Relaxed surfaces of MgFeCoO4 (Imma)

Miller indices refer to the conventional cell with roughly a = 5.7 Å, b = 5.8 Å, c = 8.2 Å. A slab's termination, or an adsorbate's site, needn't be the most stable one. Unless it was free, the lattice is the bulk crystal's, which may come from another functional.

A (110) slab with CO added as an adsorbate (1 C, 8 Co, 8 Fe, 8 Mg and 33 O atoms), relaxed in r2SCAN with the first 29 atoms held:
58
Lattice="8.1813 0 0 0 8.2241 0 0 0 22.5013" pbc="T T F"
O 4.191 2.303 6.812
O 4.032 6.033 6.825
O 8.053 6.309 6.77
Fe 5.827 6.454 6.79
O 8.105 1.818 6.871
Mg 6.161 2.161 6.911
O 6.07 4.296 6.913
Mg 1.963 6.187 6.915
O 1.882 8.183 6.948
Co 0.025 0.045 7.021
O 6.26 0.058 6.989
Co 4.092 4.12 7.06
O 2.256 4.187 7.151
Fe 3.052 1.169 7.774
Fe 7.406 5.06 8.016
O 6.084 6.313 8.808
Co 6.13 0.038 8.935
O 8.055 0.001 8.949
O 6.26 1.945 8.948
Mg 0.125 2.041 8.866
O 2.036 6.049 8.929
O 4.208 0.043 8.973
O 2.106 2.22 9.024
Co 2.125 4.141 9.022
O 4.036 4.202 8.955
Mg 4.006 6.25 8.998
O 0.228 4.033 9.166
Fe 5.177 3.041 9.976
Fe 1.043 7.153 10.022
O 6.006 8.131 10.843
Co 4.109 0.029 10.979
O 2.195 0.08 11.038
Mg 2.214 2.135 11.004
O 6.344 4.133 10.968
O 2.007 4.156 11.022
Mg 6.115 6.109 10.967
O 4.151 6.326 10.98
O 4.185 1.932 11.077
Co 0.077 4.155 11.063
O 8.117 6.079 11.092
O 0.139 2.212 11.191
Fe 7.024 0.956 11.972
Fe 3.174 5.253 12.194
Co 2.151 0.014 12.938
O 3.989 0.083 12.851
O 4.335 4.06 13.022
O 8.147 4.214 13.003
O 0.168 0.15 13.068
Mg 4.261 2.079 13.093
Co 6.222 4.116 13.095
Mg 0.163 6.3 13.08
O 2.175 1.918 13.167
O 6.38 2.205 13.232
Fe 0.385 2.382 13.232
O 2.094 6.417 13.186
O 6.309 6.037 13.437
C 6.125 5.233 14.51
O 5.999 5.454 15.666

A (110) slab with CO added as an adsorbate (1 C, 8 Co, 8 Fe, 8 Mg and 33 O atoms), relaxed in r2SCAN with the first 29 atoms held:
58
Lattice="8.1813 0 0 0 8.2241 0 0 0 22.5013" pbc="T T F"
O 4.191 2.303 6.812
O 4.032 6.033 6.825
O 8.053 6.309 6.77
Fe 5.827 6.454 6.79
O 8.105 1.818 6.871
Mg 6.161 2.161 6.911
O 6.07 4.296 6.913
Mg 1.963 6.187 6.915
O 1.882 8.183 6.948
Co 0.025 0.045 7.021
O 6.26 0.058 6.989
Co 4.092 4.12 7.06
O 2.256 4.187 7.151
Fe 3.052 1.169 7.774
Fe 7.406 5.06 8.016
O 6.084 6.313 8.808
Co 6.13 0.038 8.935
O 8.055 0.001 8.949
O 6.26 1.945 8.948
Mg 0.125 2.041 8.866
O 2.036 6.049 8.929
O 4.208 0.043 8.973
O 2.106 2.22 9.024
Co 2.125 4.141 9.022
O 4.036 4.202 8.955
Mg 4.006 6.25 8.998
O 0.228 4.033 9.166
Fe 5.177 3.041 9.976
Fe 1.043 7.153 10.022
O 5.989 8.13 10.824
Co 4.095 0.021 10.968
O 2.185 0.087 11.041
Mg 2.213 2.134 10.994
O 2.004 4.15 11.023
O 8.145 6.048 11.039
O 4.108 6.328 10.967
O 4.178 1.925 11.051
Co 0.075 4.144 11.072
O 6.326 4.102 11.114
Mg 6.09 6.125 11.134
O 0.136 2.196 11.184
Fe 7 0.934 11.96
Fe 3.156 5.274 12.201
O 3.97 0.064 12.84
Co 2.136 0.004 12.932
O 4.313 4.049 13.023
O 8.145 4.162 13.016
O 0.164 0.188 13.077
Mg 4.265 2.057 13.056
Co 6.208 4.143 13.105
O 6.314 6.006 13.102
Mg 0.071 6.287 13.063
O 2.194 1.916 13.164
O 6.347 2.157 13.209
Fe 0.396 2.318 13.197
O 2.036 6.41 13.183
C 6.036 4.488 14.811
O 5.868 4.805 15.889

A (110) slab with CO added as an adsorbate (1 C, 8 Co, 8 Fe, 8 Mg and 33 O atoms, net moment 3.9 μB), relaxed in r2SCAN with the first 29 atoms held:
58
Lattice="8.1813 0 0 0 8.2241 0 0 0 22.5013" pbc="T T F"
O 4.191 2.303 6.812
O 4.032 6.033 6.825
O 8.053 6.309 6.77
Fe 5.827 6.454 6.79
O 8.105 1.818 6.871
Mg 6.161 2.161 6.911
O 6.07 4.296 6.913
Mg 1.963 6.187 6.915
O 1.882 8.183 6.948
Co 0.025 0.045 7.021
O 6.26 0.058 6.989
Co 4.092 4.12 7.06
O 2.256 4.187 7.151
Fe 3.052 1.169 7.774
Fe 7.406 5.06 8.016
O 6.084 6.313 8.808
Co 6.13 0.038 8.935
O 8.055 0.001 8.949
O 6.26 1.945 8.948
Mg 0.125 2.041 8.866
O 2.036 6.049 8.929
O 4.208 0.043 8.973
O 2.106 2.22 9.024
Co 2.125 4.141 9.022
O 4.036 4.202 8.955
Mg 4.006 6.25 8.998
O 0.228 4.033 9.166
Fe 5.177 3.041 9.976
Fe 1.043 7.153 10.022
O 6.028 8.19 10.855
Co 4.113 0.034 10.978
O 2.196 0.066 11.044
Mg 2.143 2.124 11.035
O 0.114 2.201 11.044
O 6.336 4.139 10.985
O 2.01 4.154 11.026
Mg 6.133 6.178 11.043
O 4.142 6.328 10.98
O 4.148 1.945 11.058
Co 0.071 4.119 11.056
O 8.151 6.044 11.054
Fe 7.132 1.053 11.973
Fe 3.157 5.261 12.188
O 3.975 0.049 12.837
Co 2.135 8.209 12.925
O 8.103 4.137 12.965
Co 6.149 4.168 13.01
O 0.167 0.09 13.058
Mg 4.237 2.037 13.063
O 4.326 4.054 13.078
O 6.29 5.874 13.113
Mg 0.096 6.247 13.057
O 2.179 1.865 13.17
O 6.289 2.261 13.207
O 2.053 6.364 13.195
Fe 0.455 2.404 13.69
C 0.172 2.259 15.614
O 0.005 2.154 16.733

A (110) slab with CO added as an adsorbate (1 C, 8 Co, 8 Fe, 8 Mg and 33 O atoms, net moment 2 μB), relaxed in r2SCAN with the first 29 atoms held:
58
Lattice="8.1813 0 0 0 8.2241 0 0 0 22.5013" pbc="T T F"
O 4.191 2.303 6.812
O 4.032 6.033 6.825
O 8.053 6.309 6.77
Fe 5.827 6.454 6.79
O 8.105 1.818 6.871
Mg 6.161 2.161 6.911
O 6.07 4.296 6.913
Mg 1.963 6.187 6.915
O 1.882 8.183 6.948
Co 0.025 0.045 7.021
O 6.26 0.058 6.989
Co 4.092 4.12 7.06
O 2.256 4.187 7.151
Fe 3.052 1.169 7.774
Fe 7.406 5.06 8.016
O 6.084 6.313 8.808
Co 6.13 0.038 8.935
O 8.055 0.001 8.949
O 6.26 1.945 8.948
Mg 0.125 2.041 8.866
O 2.036 6.049 8.929
O 4.208 0.043 8.973
O 2.106 2.22 9.024
Co 2.125 4.141 9.022
O 4.036 4.202 8.955
Mg 4.006 6.25 8.998
O 0.228 4.033 9.166
Fe 5.177 3.041 9.976
Fe 1.043 7.153 10.022
O 6.003 8.139 10.832
Mg 6.119 6.116 10.926
Co 4.104 0.023 10.962
O 2.191 0.088 11.04
Mg 2.227 2.169 11.007
O 6.329 4.136 10.979
O 2 4.168 11.018
O 4.14 6.331 10.972
O 4.192 1.929 11.094
Co 0.093 4.162 11.057
O 8.122 6.073 11.08
O 0.148 2.214 11.191
Fe 7.07 0.936 11.938
Fe 3.384 5.399 12.454
O 3.986 0.027 12.832
Co 2.12 8.212 12.929
O 0.159 0.08 13.038
Co 6.19 4.025 13.032
O 8.102 4.24 13.035
Mg 4.252 2.003 13.102
O 6.071 6.047 13.096
Mg 0.112 6.267 13.068
O 2.154 1.872 13.192
Fe 0.381 2.424 13.217
O 4.333 3.951 13.153
O 6.426 2.145 13.256
O 2.042 6.408 13.258
C 4.927 6.26 13.734
O 4.72 6.499 14.873

A (110) slab with H2O added as an adsorbate (8 Co, 8 Fe, 2 H, 8 Mg and 33 O atoms), relaxed in r2SCAN with the first 29 atoms held:
59
Lattice="8.1813 0 0 0 8.2241 0 0 0 22.5013" pbc="T T F"
O 4.191 2.303 6.812
O 4.032 6.033 6.825
O 8.053 6.309 6.77
Fe 5.827 6.454 6.79
O 8.105 1.818 6.871
Mg 6.161 2.161 6.911
O 6.07 4.296 6.913
Mg 1.963 6.187 6.915
O 1.882 8.183 6.948
Co 0.025 0.045 7.021
O 6.26 0.058 6.989
Co 4.092 4.12 7.06
O 2.256 4.187 7.151
Fe 3.052 1.169 7.774
Fe 7.406 5.06 8.016
O 6.084 6.313 8.808
Co 6.13 0.038 8.935
O 8.055 0.001 8.949
O 6.26 1.945 8.948
Mg 0.125 2.041 8.866
O 2.036 6.049 8.929
O 4.208 0.043 8.973
O 2.106 2.22 9.024
Co 2.125 4.141 9.022
O 4.036 4.202 8.955
Mg 4.006 6.25 8.998
O 0.228 4.033 9.166
Fe 5.177 3.041 9.976
Fe 1.043 7.153 10.022
O 6.005 8.162 10.838
Co 4.101 0.03 10.972
O 2.186 0.087 11.042
Mg 2.2 2.135 10.998
O 2.01 4.154 11.027
O 8.141 6.054 11.045
O 4.12 6.335 10.971
O 4.172 1.937 11.054
Co 0.086 4.145 11.067
O 6.341 4.111 11.055
Mg 6.099 6.163 11.132
O 0.137 2.207 11.232
Fe 7.017 0.978 11.997
Fe 3.166 5.286 12.213
O 3.969 0.063 12.842
Co 2.135 8.223 12.933
Co 6.182 4.16 12.978
O 8.136 4.167 12.998
O 0.152 0.168 13.094
Mg 4.24 2.078 13.054
O 4.328 4.084 13.051
O 6.298 5.932 13.129
Mg 0.062 6.265 13.072
O 2.235 1.914 13.169
O 2.03 6.411 13.192
O 6.247 2.179 13.257
Fe 0.478 2.377 13.325
H 6.973 2.021 14.77
O 7.846 2.104 15.257
H 8.051 1.216 15.569

A (110) slab (8 Co, 8 Fe, 8 Mg and 32 O atoms), relaxed in HSE06+D4 with the first 29 atoms held:
56
Lattice="8.1813 0 0 0 8.2241 0 0 0 22.5013" pbc="T T F"
O 4.191 2.303 6.812
O 4.032 6.033 6.825
O 8.053 6.309 6.77
Fe 5.827 6.454 6.79
O 8.105 1.818 6.871
Mg 6.161 2.161 6.911
O 6.07 4.296 6.913
Mg 1.963 6.187 6.915
O 1.882 8.183 6.948
Co 0.025 0.045 7.021
O 6.26 0.058 6.989
Co 4.092 4.12 7.06
O 2.256 4.187 7.151
Fe 3.052 1.169 7.774
Fe 7.406 5.06 8.016
O 6.084 6.313 8.808
Co 6.13 0.038 8.935
O 8.055 0.001 8.949
O 6.26 1.945 8.948
Mg 0.125 2.041 8.866
O 2.036 6.049 8.929
O 4.208 0.043 8.973
O 2.106 2.22 9.024
Co 2.125 4.141 9.022
O 4.036 4.202 8.955
Mg 4.006 6.25 8.998
O 0.228 4.033 9.166
Fe 5.177 3.041 9.976
Fe 1.043 7.153 10.022
O 5.986 8.139 10.814
Co 4.087 0.027 10.957
O 2.18 0.097 11.023
O 4.181 1.93 11.047
Mg 2.216 2.137 10.977
O 6.355 4.119 11.02
Co 0.088 4.154 11.042
O 2.002 4.151 11.008
O 8.136 6.048 11.021
O 4.113 6.339 10.958
Mg 6.089 6.15 11.113
O 0.135 2.209 11.189
Fe 6.986 0.949 11.942
Fe 3.164 5.278 12.191
O 3.952 0.086 12.819
Co 2.127 0.014 12.905
Co 6.198 4.154 12.942
O 0.141 0.197 13.046
Mg 4.247 2.076 13.048
O 4.334 4.064 13.005
O 8.146 4.163 12.976
Mg 0.053 6.267 13.048
O 6.301 5.916 13.092
O 2.014 6.419 13.132
O 2.178 1.917 13.155
O 6.351 2.193 13.188
Fe 0.396 2.346 13.184

A (110) slab with H2O added as an adsorbate (8 Co, 8 Fe, 2 H, 8 Mg and 33 O atoms), relaxed in HSE06+D4 with the first 29 atoms held:
59
Lattice="8.1813 0 0 0 8.2241 0 0 0 22.5013" pbc="T T F"
O 4.191 2.303 6.812
O 4.032 6.033 6.825
O 8.053 6.309 6.77
Fe 5.827 6.454 6.79
O 8.105 1.818 6.871
Mg 6.161 2.161 6.911
O 6.07 4.296 6.913
Mg 1.963 6.187 6.915
O 1.882 8.183 6.948
Co 0.025 0.045 7.021
O 6.26 0.058 6.989
Co 4.092 4.12 7.06
O 2.256 4.187 7.151
Fe 3.052 1.169 7.774
Fe 7.406 5.06 8.016
O 6.084 6.313 8.808
Co 6.13 0.038 8.935
O 8.055 0.001 8.949
O 6.26 1.945 8.948
Mg 0.125 2.041 8.866
O 2.036 6.049 8.929
O 4.208 0.043 8.973
O 2.106 2.22 9.024
Co 2.125 4.141 9.022
O 4.036 4.202 8.955
Mg 4.006 6.25 8.998
O 0.228 4.033 9.166
Fe 5.177 3.041 9.976
Fe 1.043 7.153 10.022
O 6.003 8.157 10.822
Co 4.097 0.028 10.954
O 2.186 0.09 11.021
O 4.17 1.93 11.032
Mg 2.204 2.13 10.974
Co 0.085 4.149 11.048
O 2.001 4.149 11.01
O 6.351 4.117 11.028
O 8.135 6.045 11.015
O 4.122 6.341 10.954
Mg 6.095 6.162 11.116
O 0.138 2.216 11.23
Fe 7.017 0.975 11.96
Fe 3.164 5.282 12.18
O 3.959 0.071 12.814
Co 6.18 4.158 12.944
Co 2.138 8.222 12.899
O 0.146 0.165 13.048
Mg 4.232 2.077 13.02
O 4.324 4.076 13.008
O 8.138 4.169 12.969
Mg 0.055 6.261 13.033
O 6.299 5.916 13.097
O 2.018 6.41 13.14
O 2.228 1.908 13.151
O 6.245 2.175 13.214
Fe 0.491 2.399 13.304
H 6.958 1.993 14.697
O 7.825 2.067 15.199
H 8.031 1.173 15.486
